Relaxed structures: amorphous Hf67Al28Zr5 oxynitride with 31% N

A learned potential made each cell by melting and quenching, and DFT then relaxed it at 0 K.

A cell of the glass, with its volume free (Al11Hf25N19O42Zr2), relaxed in r2SCAN+rVV10:
99
Lattice="10.7527 0 0 0 10.7527 0 0 0 10.7527" pbc="T T T"
Al 0.572 3.543 0.094
Hf 8.902 7.832 0.115
O 3.941 1.323 0.223
O 5.766 6.841 0.474
N 7.427 9.231 0.539
O 0.186 7.818 0.613
O 4.984 4.267 0.735
N 3.13 6.844 0.814
O 4.61 9.233 0.829
Hf 5.582 2.279 1.089
O 9.938 3.105 1.203
O 8.782 6.023 1.226
O 9.412 0.3 1.263
Zr 3.065 10.483 1.274
N 1.487 4.393 1.38
Hf 6.791 5.275 1.381
N 7.366 3.366 1.671
O 1.399 1.213 1.908
Hf 4.842 7.597 2.211
Al 2.312 5.902 2.258
Hf 10.178 4.933 2.402
O 1.568 9.447 2.378
Al 0.321 8.205 2.51
Hf 7.647 10.153 2.487
N 6.271 0.995 2.685
O 4.1 2.319 2.747
Hf 10.168 1.48 2.769
Hf 2.226 2.921 2.831
O 0.671 6.471 2.776
O 9.363 8.703 2.823
N 5.975 5.951 3.121
O 6.174 8.821 3.18
Al 7.175 2.617 3.338
O 3.627 10.471 3.397
O 2.853 4.686 3.543
O 3.421 7.035 3.461
O 0.217 3.312 3.623
Al 4.778 1.005 3.755
N 8.574 1.689 3.874
O 9.038 5.133 3.974
O 10.548 0.045 4.229
Hf 1.802 10.413 4.334
O 0.715 8.382 4.446
N 6.45 3.715 4.644
Hf 4.294 5.465 4.663
O 7.765 10.032 4.691
N 1.972 1.829 4.842
Hf 7.395 5.609 4.878
Al 6.569 8.543 4.89
Hf 9.517 8.903 5.016
O 8.04 7.555 5.129
Al 0.635 3.147 5.388
O 4.767 1.284 5.499
O 5.7 6.86 5.51
Hf 8.57 1.029 5.81
O 0.974 4.731 6.139
O 5.468 9.25 6.062
Al 3.216 2.046 6.227
N 4.014 3.865 6.199
Hf 1.434 7.686 6.195
O 2.281 9.55 6.153
O 10.065 2.374 6.337
N 3.122 6.508 6.277
Zr 6.026 3.259 6.5
O 10.254 7.93 6.715
O 9.407 10.193 6.706
N 6.97 1.46 6.983
O 7.21 4.991 6.972
Hf 4.609 7.611 7.127
Hf 5.424 0.052 7.286
Hf 2.56 4.786 7.384
O 1.894 2.772 7.524
N 3.583 0.861 7.773
Al 10.439 9.369 7.927
O 0.739 0.139 8.25
O 1.335 8.432 8.218
Al 2.474 10.017 8.21
Hf 10.734 2.304 8.296
Al 7.13 5.799 8.596
N 4.113 9.042 8.559
O 6.671 9.806 8.634
N 5.422 6.585 8.696
O 3.791 3.916 9.045
O 2.41 6.086 9.07
Hf 3.103 2.09 9.319
O 8.082 7.132 9.264
N 9.382 1.368 9.468
O 10.233 3.931 9.451
O 9.711 9.4 9.587
Hf 7.892 0.018 9.887
O 7.297 4.585 9.863
Hf 5.653 8.519 9.912
N 1.239 2.045 10.069
Hf 4.178 5.601 10.186
Hf 1.843 7.784 10.216
N 2.019 9.886 10.343
N 6.795 1.625 10.351
Hf 0.243 0.268 10.508
Hf 8.361 3.018 10.501

A cell of the glass, with its volume free (Al11Hf26N19O44Zr2), relaxed in r2SCAN+rVV10:
102
Lattice="10.7847 0 0 0 10.7847 0 0 0 10.7847" pbc="T T T"
N 3.649 1.267 0.138
N 3.564 3.99 0.264
O 1.157 5.042 0.271
O 6.543 1.115 0.58
N 8.452 9.9 0.576
O 8.828 2.702 0.7
Hf 10.776 3.193 0.668
Hf 7.605 7.882 0.668
Hf 5.159 2.813 0.889
Hf 7.719 4.433 0.971
O 9.885 7.46 1.04
Hf 10.43 9.44 1.037
O 9.755 4.929 1.105
O 10.49 0.842 1.171
N 3.672 9.572 1.248
O 3.198 6.592 1.269
Hf 8.339 0.984 1.713
Al 3.813 0.482 1.91
O 5.816 4.564 1.884
Hf 2.522 4.712 1.868
N 6.344 7.509 2.149
Hf 4.403 7.965 2.325
N 0.958 3.123 2.465
N 4.862 1.81 2.76
O 7.525 2.811 2.816
O 8.042 5.525 2.761
Hf 10.048 6.085 2.821
O 0.512 9.722 2.774
Hf 0.669 1.056 3.037
Al 6.164 5.808 3.138
O 2.657 0.86 3.243
O 7.227 10.736 3.189
O 1.344 5.895 3.392
O 9.477 1.277 3.561
O 3.23 4.024 3.595
O 9.822 7.664 3.883
O 4.853 9.364 3.918
Al 3.517 2.32 4.02
Al 8.186 4.028 4.035
N 4.559 6.577 4.036
Hf 6.363 1.637 4.098
O 9.902 4.474 4.141
Al 6.595 9.506 4.327
Al 2.783 6.509 4.509
O 2.335 8.265 4.525
Hf 1.105 4.173 4.716
Hf 0.247 8.967 4.735
N 6.816 4.979 4.862
N 0.542 0.26 5.082
O 7.103 8.089 5.249
O 7.958 2.591 5.339
Al 3.735 9.079 5.254
O 6.364 0.07 5.54
Hf 9.39 0.874 5.542
N 2.236 2.617 5.453
O 9.099 9.706 5.572
N 5.15 2.454 5.694
Hf 5.88 6.583 5.826
N 2.406 5.415 5.902
O 3.431 10.607 6.075
Al 6.626 3.67 6.192
Hf 1.771 0.939 6.531
O 0.584 8.172 6.518
O 0.046 4.589 6.65
O 4.479 8.106 6.554
Hf 3.607 3.787 6.7
Hf 5.119 0.689 7.054
O 5.429 4.734 7.142
N 10.348 1.845 7.21
Zr 8.297 8.497 7.194
Al 1.396 5.449 7.468
Al 9.756 3.599 7.611
O 7.862 3.72 7.688
N 6.828 7.037 7.678
O 3.451 1.912 7.807
O 6.901 9.709 7.897
O 9.744 9.852 8.192
O 1.509 10.66 8.292
O 6.262 1.491 8.447
N 2.687 4.444 8.438
Hf 0.619 8.52 8.417
Hf 5.155 8.24 8.512
O 9.519 7.514 8.7
Hf 10.432 0.765 8.93
N 1.07 6.552 8.908
O 4.667 10.276 8.858
Hf 6.538 5.415 8.962
Al 7.44 2.594 9.084
O 9.912 4.17 9.281
O 3.145 8.202 9.27
O 8.522 1.223 9.403
O 4.883 6.36 9.448
Hf 2.797 2.683 9.641
Hf 6.891 10.641 9.828
O 0.897 2.156 9.917
Zr 2.872 6.033 9.962
Hf 10.109 6.019 10.058
N 6.511 3.661 10.201
O 6.277 8.716 10.229
Hf 3.052 10.084 10.201
N 7.869 6.083 10.43
O 0.936 9.503 10.365

A cell of the glass, with its volume free (Al10Hf27N20O43Zr2), relaxed in r2SCAN+rVV10:
102
Lattice="10.8357 0 0 0 10.8357 0 0 0 10.8357" pbc="T T T"
O 8.554 0.945 0.148
Hf 0.37 4.062 0.214
O 4.453 4.659 0.342
O 0.08 6.277 0.351
O 6.302 3.042 0.595
Al 3.178 9.424 0.555
O 4.925 9.623 0.63
Hf 1.767 1.036 0.809
O 2.691 7.701 0.824
N 3.56 1.876 0.946
Hf 8.953 5.958 0.895
Hf 8.894 9.968 0.918
N 9.23 3.965 1.09
Hf 0.648 8.127 1.392
Hf 7.915 2.389 1.668
O 7.141 6.376 1.713
Hf 5.771 8.062 1.841
Hf 5.838 4.753 1.877
N 2.021 9.954 1.881
O 1.264 3.915 2.036
O 9.812 7.165 2.449
N 7.458 9.183 2.408
O 6.154 1.137 2.528
O 0.32 1.518 2.463
Al 4.527 1.774 2.478
O 10.304 9.634 2.573
O 4.886 6.373 2.746
O 8.633 0.738 2.86
N 4.471 3.572 3.086
O 7.08 3.672 3.07
Al 2.71 4.051 3.055
Al 0.257 3.084 3.31
O 4.491 8.75 3.382
Al 7.06 10.766 3.377
Al 10.495 0.308 3.605
O 3.661 0.901 3.727
O 2.393 5.697 3.659
Hf 8.926 8.447 3.711
Hf 2.792 9.893 3.718
O 9.59 3.609 4.186
Hf 3.804 6.946 4.366
N 1.744 3.155 4.466
O 2.078 8.172 4.565
O 1.256 0.129 4.668
Zr 5.614 3.71 4.862
O 6.832 10.13 4.992
O 9.786 1.086 5.121
O 6.756 5.322 5.142
O 8.337 7.247 5.061
O 10.163 9.281 5.172
Al 8.81 2.483 5.445
Hf 8.83 5.367 5.373
O 10.799 5.979 5.384
Hf 2.735 1.528 5.503
Zr 1.739 4.909 5.537
O 7.044 2.275 5.713
N 4.119 5.147 5.693
O 4.614 7.779 6.124
Hf 0.519 7.884 6.105
O 4.407 2.611 6.276
N 3.894 10.727 6.287
Hf 5.639 9.655 6.512
Hf 10.675 0 6.658
O 9.077 3.759 6.668
O 2.099 6.725 6.734
Hf 5.985 6.266 6.936
N 1.56 1.236 7.203
O 8.119 5.994 7.283
N 1.301 9.368 7.424
N 1.821 4.136 7.465
Hf 6.043 2.044 7.612
O 6.149 4.253 7.575
Hf 3.897 4.227 7.674
Al 3.364 7.555 7.714
O 9.751 1.442 7.829
N 6.596 8.09 7.821
N 10.489 7.267 7.991
Hf 2.751 10.601 8.049
N 9.481 9.729 8.058
N 6.363 0.068 8.191
Hf 0.481 2.628 8.339
N 4.345 6.099 8.388
O 4.132 9.044 8.395
Hf 8.5 7.814 8.54
Hf 8.374 4.38 8.558
Hf 0.992 5.819 8.585
O 7.611 2.457 8.788
Al 0.22 8.843 8.911
Hf 8.311 0.362 8.976
O 4.516 2.638 8.971
N 10.348 4.367 9.068
O 2.193 7.438 9.169
Hf 5.853 9.067 9.586
O 8.224 6.095 9.838
O 2.532 10.528 10.138
O 2.069 4.956 10.165
N 7.809 9.242 10.158
N 0.824 2.195 10.26
Hf 3.591 6.33 10.373
Al 4.615 2.916 10.723
O 5.377 7.342 10.734
N 10.627 9.114 10.738

A cell of the glass, with its volume free (Al11Hf25N19O42Zr2), relaxed in r2SCAN+rVV10:
99
Lattice="10.6317 0 0 0 10.6317 0 0 0 10.6317" pbc="T T T"
Al 9.854 3.4 0.073
Al 9.897 8.574 0.122
O 7.118 7.351 0.281
Hf 3.178 2.739 0.522
O 3.512 9.26 0.49
O 3.016 4.728 0.733
Al 4.429 5.76 0.684
O 5.966 5.005 0.827
Hf 5.467 8.452 0.75
Hf 6.404 2.975 0.903
N 9.852 6.885 0.916
O 1.911 7.348 1.015
Hf 8.03 5.693 1.149
Hf 8.178 0.386 1.374
O 1.837 0.088 1.522
Hf 0.847 5.58 1.474
O 9.256 9.33 1.586
O 6.403 9.918 1.732
O 9.899 4.069 1.777
N 4.551 2.266 1.917
O 4.488 7.08 1.996
O 1.848 2.803 2.134
O 9.892 1.428 2.182
Hf 2.475 8.795 2.432
Al 1.002 1.27 2.514
N 7.227 1.71 2.534
O 7.5 4.268 2.672
O 7.763 6.817 2.899
Hf 9.606 7.842 2.944
Hf 5.473 0.706 3.085
O 4.109 9.816 3.154
Hf 8.823 2.857 3.308
O 2.374 5.332 3.26
O 10.591 6.098 3.33
N 0.704 8.938 3.376
Hf 3.409 3.435 3.475
O 4.864 4.799 3.453
Al 4.021 6.376 3.612
O 1.536 1.039 4.193
Hf 6.821 5.542 4.217
O 3.001 7.717 4.189
O 4.427 1.915 4.565
O 10.29 3.419 4.673
Hf 0.903 5 4.76
N 5.455 7.044 4.803
O 8.997 8.578 4.797
O 9.587 0.555 4.915
N 6.12 10.463 4.937
Hf 4.531 9.002 5.032
Hf 0.637 9.994 5.039
N 7.839 2.599 5.227
N 2.322 3.548 5.265
O 8.286 5.841 5.541
Hf 7.975 10.115 5.687
Hf 2.712 1.384 5.939
O 5.815 4.482 5.865
N 2.718 9.853 5.905
Zr 5.996 2.408 5.976
Hf 9.585 2.254 6.292
N 0.659 6.262 6.385
Hf 9.383 7.246 6.419
Hf 5.214 6.248 6.742
Al 2.932 4.081 6.922
O 3.299 5.816 6.922
N 0.227 8.922 6.912
Hf 2.111 7.904 7.016
O 4.47 8.217 7.054
O 7.691 8.578 7.088
N 0.851 1.224 7.18
N 3.905 2.59 7.189
N 8.658 0.598 7.413
O 9.69 3.815 7.621
N 5.408 0.456 7.928
O 6.627 2.8 7.951
O 1.745 3.857 8.229
Hf 10.382 10.358 8.244
N 6.427 5.972 8.321
Al 4.561 9.527 8.266
Zr 7.809 4.463 8.366
Hf 0.374 5.445 8.4
N 9.168 6.469 8.39
Al 5.011 2.143 8.515
Al 1.231 2.233 8.692
O 1.664 6.988 8.847
O 2.872 9.222 8.813
Hf 7.228 0.19 8.855
Hf 7.479 7.569 8.885
O 5.916 9.08 9.424
O 8.753 9.366 9.543
O 2.477 1.361 9.748
O 10.532 2.019 9.834
O 0.621 9.547 10.032
O 4.878 2.922 10.051
O 4.297 6.99 10.084
Al 2.725 7.768 10.06
N 8.151 4.067 10.343
O 0.444 4.674 10.299
Al 2.202 10.353 10.43
N 7.347 1.351 10.455

A cell of the glass, with its volume free (Al11Hf25N19O42Zr2), relaxed in r2SCAN+rVV10:
99
Lattice="10.5311 0 0 0 10.5311 0 0 0 10.5311" pbc="T T T"
Al 3.626 8.403 0.045
N 9.849 3.682 0.125
O 1.308 2.079 0.207
O 3.863 2.018 0.334
Hf 8.662 0.037 0.534
N 4.527 4.632 0.472
O 1.841 4.786 0.607
Hf 5.841 2.684 0.653
Hf 0.49 8.206 0.694
N 5.326 8.512 0.791
O 6.622 0.733 1.036
Hf 8.565 4.953 1.165
N 10.226 6.331 1.347
Al 0.005 2.582 1.434
N 2.584 7.573 1.431
Hf 2.548 0.941 1.554
Hf 3.197 5.624 1.827
N 8.821 8.876 1.79
O 1.151 9.874 1.92
N 9.49 1.129 2.038
O 7.265 3.419 2.043
Hf 5.685 9.855 2.255
O 7.414 6.075 2.509
O 1.386 2.31 2.739
O 9.717 3.708 2.665
O 4.847 2.858 2.76
N 3.841 10.498 2.797
Al 0.433 6.165 2.993
Al 7.88 7.751 3.023
Hf 2.505 8.855 3.167
Zr 6.072 4.547 3.369
Hf 10.001 9.865 3.359
Hf 8.245 2.096 3.479
N 1.928 5.118 3.456
O 4.399 5.785 3.628
O 0.733 7.778 3.637
O 6.566 0.659 3.709
N 6.287 8.503 3.74
Hf 0.628 3.622 4.127
O 9.998 5.526 4.382
O 1.237 10.104 4.433
Hf 4.973 1.725 4.527
N 8.946 0.542 4.637
N 8.844 8.365 4.565
N 6.612 3.1 4.716
O 3.458 8.508 4.888
Hf 5.243 7.247 5.023
O 9.268 3.065 5.059
Al 3.022 5.132 5.077
O 6.681 5.725 5.101
Hf 7.313 9.824 5.262
O 3.673 3.467 5.384
O 3.347 0.922 5.555
Zr 10.097 7.138 5.572
O 1.039 2.603 5.954
Hf 7.705 4.173 6.057
Hf 2.198 9.633 6.118
O 1.527 5.078 6.233
O 3.725 6.348 6.213
O 6.065 0.635 6.308
Hf 9.652 1.368 6.384
Al 2.775 2.318 6.421
O 5.948 8.3 6.549
N 1.068 7.968 6.857
N 8.59 10.229 7.064
O 7.955 2.388 7.217
O 9.432 4.648 7.216
O 0.647 0.068 7.25
Al 0.547 3.943 7.274
O 8.916 7.369 7.317
O 3.529 9.774 7.591
O 6.944 4.958 7.816
Al 4.76 8.542 7.821
Hf 2.282 6.438 7.855
Hf 9.892 9.02 8.086
Hf 7.104 0.643 8.161
O 10.42 2.441 8.186
N 2.721 2.011 8.257
Al 8.044 6.298 8.344
O 3.772 4.673 8.368
O 1.242 4.73 8.738
O 5.631 9.745 8.838
Hf 8.659 3.471 9.028
N 3.933 7.314 8.969
Hf 4.076 0.676 9.067
Hf 1.029 0.914 9.144
O 5.715 1.936 9.182
O 6.71 7.045 9.226
Hf 5.319 5.497 9.283
O 7.96 9.389 9.447
O 0.911 7.124 9.541
O 8.308 1.543 9.628
O 9.025 5.696 9.641
Hf 2.864 3.613 9.839
N 10.443 9.869 9.916
Al 6.498 8.595 9.977
O 7.016 4.17 10.243
Al 0.309 5.406 10.24
N 2.803 10.17 10.295

A cell of the glass, with its volume free (Al11Hf26N19O42Zr), relaxed in r2SCAN+rVV10:
99
Lattice="10.5792 0 0 0 10.5792 0 0 0 10.5792" pbc="T T T"
Al 3.188 0.1 0.075
N 1.5 9.827 0.163
Hf 5.99 4.413 0.275
O 9.607 5.121 0.322
O 6.345 8.736 0.29
O 8.825 0.264 0.396
O 2.36 4.891 0.396
O 3.073 7.721 0.529
Al 10.472 6.594 0.705
O 9.26 7.906 0.685
O 4.757 5.946 0.888
Hf 6.819 0.113 1.078
Hf 0.243 0.869 1.085
N 2.304 1.609 1.128
O 4.634 3.127 1.415
Hf 8.821 3.51 1.357
N 4.611 0.056 1.478
Hf 2.996 5.925 1.983
Hf 1.761 8.787 1.962
N 6.999 4.469 2.1
Al 3.81 1.663 2.187
N 0.906 6.969 2.225
O 7.283 1.675 2.311
Al 9.349 8.634 2.319
O 10.027 2.232 2.47
O 7.806 9.494 2.503
N 0.098 9.886 2.721
O 3.619 7.823 2.902
Al 4.241 9.499 2.875
O 1.648 4.642 3.011
Al 5.43 3.665 3.128
O 9.524 4.654 3.21
O 2.651 10.101 3.308
O 9.04 7.237 3.426
N 4.279 5.089 3.588
Hf 7.708 5.645 3.628
N 4.158 2.3 3.87
Al 7.63 1.83 4.022
Al 10.347 3.16 4.011
O 6.345 7.183 4.011
Hf 0.331 6.099 4.071
O 1.277 2.196 4.324
Hf 7.09 9.114 4.289
Hf 1.135 0.247 4.417
O 6.715 3.371 4.429
O 5.078 9.515 4.373
Hf 2.743 3.853 4.49
Hf 4.388 6.908 4.661
O 2.376 6.288 4.922
O 9.008 2.457 4.975
N 6.935 0.502 5.092
O 0.492 4.324 5.27
Hf 4.863 0.998 5.388
O 8.087 5.358 5.566
O 0.218 7.341 5.702
O 2.788 0.462 5.785
N 8.006 8.571 5.998
O 0.231 10.181 6.033
O 5.322 6.014 6.22
O 3.711 8.14 6.316
Hf 7.614 3.415 6.406
O 2.929 3.994 6.505
O 5.345 2.734 6.655
Hf 2.019 7.034 6.833
Hf 7.197 6.807 6.862
Hf 9.925 8.614 7.088
Hf 0.647 3.621 7.243
Hf 7.185 10.165 7.152
N 5.073 0.058 7.254
Zr 1.939 0.143 7.565
O 7.411 1.663 7.607
Hf 4.509 4.698 7.562
O 0.74 1.616 7.717
O 0.914 5.609 7.742
Al 4.586 8.924 7.651
N 9.255 3.572 7.793
O 6.832 4.78 7.763
N 1.321 8.703 7.936
N 8.795 6.958 8.226
N 6.214 8.228 8.156
N 8.756 9.857 8.448
Hf 5.347 1.735 8.492
N 3.468 6.291 8.522
O 1.748 3.699 8.961
Hf 8.517 4.988 9.069
O 3.366 1.181 9.195
O 3.706 9.132 9.227
Hf 8.66 1.595 9.298
N 4.724 3.56 9.315
Al 1.898 5.498 9.304
Hf 7.97 8.275 9.62
Al 1.997 8.344 9.671
O 6.572 0.853 9.816
O 6.787 6.141 9.978
O 0.957 6.891 9.955
Hf 4.922 7.409 10.094
N 7.682 3.308 10.191
O 10.168 2.338 10.449
Hf 2.956 3.048 10.371
